Relaxed crystal structures

UGeTe (P21/m), relaxed in r2SCAN:
{"group": "P2_1/m", "cell": {"a": 5.942, "b": 5.956, "c": 8.87, "beta": 90.62}, "sites": [["U", "2e", 0.0081, 0.25, 0.2634], ["U", "2e", 0.4891, 0.25, 0.7631], ["Ge", "4f", 0.2852, 0.5296, 0.4957], ["Te", "2e", 0.5043, 0.25, 0.1354], ["Te", "2e", 0.9934, 0.25, 0.8683]]}

UPoO (P4/nmm), relaxed in r2SCAN:
{"group": "P4/nmm", "origin": 2, "cell": {"a": 3.99, "c": 9.306}, "sites": [["U", "2c", 0.25, 0.25, 0.1327], ["O", "2a", 0.75, 0.25, 0], ["Po", "2c", 0.25, 0.25, 0.6772]]}

BiUO (P4/nmm), relaxed in r2SCAN:
{"group": "P4/nmm", "origin": 2, "cell": {"a": 4.028, "c": 7.948}, "sites": [["U", "2c", 0.25, 0.25, 0.1544], ["O", "2a", 0.75, 0.25, 0], ["Bi", "2c", 0.25, 0.25, 0.6104]]}

UOTe (P4/nmm), relaxed in HSE06:
{"group": "P4/nmm", "origin": 2, "cell": {"a": 4.035, "c": 7.385}, "sites": [["U", "2c", 0.25, 0.25, 0.1671], ["O", "2a", 0.75, 0.25, 0], ["Te", "2c", 0.25, 0.25, 0.6323]]}
